Relaxed structures: Pnnm FeSe2(001) on P212121 BaSiO3(001)

1 cell of FeSe2(001) on 1 of BaSiO3(001), with [100] along [100]; the film is strained by −2.9% and −4.2% in the plane and +2.2% along its normal. The learned potential PET-MAD placed the film on the substrate, for up to three pairs of terminations. DFT then relaxed up to 6 Å on each side of the interface, with the rest of the substrate held and the rest of the film rigid, and the same atoms of each slab alone.

The interface (6 Ba, 13 Fe, 18 O, 26 Se and 6 Si atoms), relaxed in r2SCAN+rVV10:
69
Lattice="4.5694 0 0 0 5.5765 0 0 0 53.76" pbc="T T F"
O 3.473 2.272 6.561
Ba 1.258 3.793 6.851
O 3.467 5.154 7.348
Si 3.771 1.128 7.618
O 0.84 1.173 7.998
O 3.126 1.515 9.127
Si 1.502 1.656 9.446
O 1.205 3.227 9.635
Ba 3.545 4.535 10.301
O 1.159 0.664 10.651
O 3.412 3.43 12.685
Ba 1.054 1.756 13.008
O 3.398 0.448 13.596
Si 3.098 4.471 13.859
O 1.476 4.358 14.228
O 3.761 4.007 15.317
Si 0.814 3.893 15.686
O 1.114 2.341 15.949
Ba 3.339 1.032 16.537
O 1.127 4.935 16.86
O 3.53 2.104 18.944
Ba 1.238 3.752 19.194
O 3.44 5.079 19.761
Si 3.783 1.029 20.101
O 0.814 1.01 20.562
O 3.103 1.481 21.558
Si 1.491 1.66 21.947
O 1.184 3.23 21.931
Ba 3.529 4.459 22.581
O 1.204 0.725 23.231
Fe 1.541 0.632 25.232
Se 2.583 2.655 25.163
Se 0.634 4.106 25.223
Se 0.3 1.329 27.032
Fe 3.871 3.385 27.013
Se 2.86 5.454 27.006
Fe 1.578 0.598 28.841
Se 2.572 2.659 28.831
Se 0.585 4.117 28.836
Se 0.283 1.326 30.657
Fe 3.867 3.387 30.656
Se 2.872 5.447 30.657
Fe 1.577 0.599 32.483
Se 2.572 2.659 32.481
Se 0.589 4.115 32.483
Se 0.283 1.326 34.309
Fe 3.867 3.387 34.308
Se 2.872 5.447 34.309
Fe 1.577 0.599 36.135
Se 2.572 2.659 36.133
Se 0.589 4.115 36.135
Se 0.283 1.326 37.961
Fe 3.867 3.387 37.96
Se 2.872 5.447 37.961
Fe 1.577 0.599 39.787
Se 2.572 2.659 39.785
Se 0.589 4.115 39.786
Se 0.283 1.326 41.613
Fe 3.867 3.387 41.611
Se 2.872 5.447 41.612
Fe 1.579 0.599 43.427
Se 2.572 2.659 43.445
Se 0.587 4.115 43.447
Se 0.272 1.359 45.213
Se 2.884 5.419 45.214
Fe 3.867 3.39 45.277
Fe 1.578 0.602 46.847
Se 2.546 2.608 47.142
Se 0.615 4.169 47.137

The strained slab of Pnnm FeSe2(001) alone (13 Fe and 26 Se atoms), relaxed in r2SCAN+rVV10:
39
Lattice="4.5694 0 0 0 5.5765 0 0 0 35.84" pbc="T T F"
Se 2.554 2.626 6.884
Se 0.614 4.174 6.886
Fe 1.582 0.613 7.216
Se 0.292 1.366 8.849
Fe 3.867 3.401 8.767
Se 2.873 5.437 8.85
Fe 1.581 0.613 10.645
Se 2.577 2.675 10.61
Se 0.587 4.128 10.61
Se 0.286 1.34 12.443
Fe 3.869 3.401 12.441
Se 2.874 5.461 12.442
Fe 1.58 0.614 14.268
Se 2.575 2.674 14.267
Se 0.591 4.129 14.268
Se 0.286 1.34 16.094
Fe 3.869 3.401 16.093
Se 2.874 5.461 16.094
Fe 1.58 0.614 17.92
Se 2.575 2.674 17.919
Se 0.591 4.129 17.92
Se 0.286 1.34 19.746
Fe 3.869 3.401 19.745
Se 2.874 5.461 19.746
Fe 1.58 0.614 21.572
Se 2.575 2.674 21.57
Se 0.591 4.129 21.572
Se 0.286 1.34 23.398
Fe 3.869 3.401 23.397
Se 2.874 5.461 23.398
Fe 1.582 0.614 25.212
Se 2.574 2.674 25.23
Se 0.589 4.13 25.232
Se 0.275 1.374 26.998
Se 2.886 5.433 26.999
Fe 3.869 3.404 27.062
Fe 1.58 0.616 28.632
Se 2.549 2.623 28.927
Se 0.618 4.183 28.922
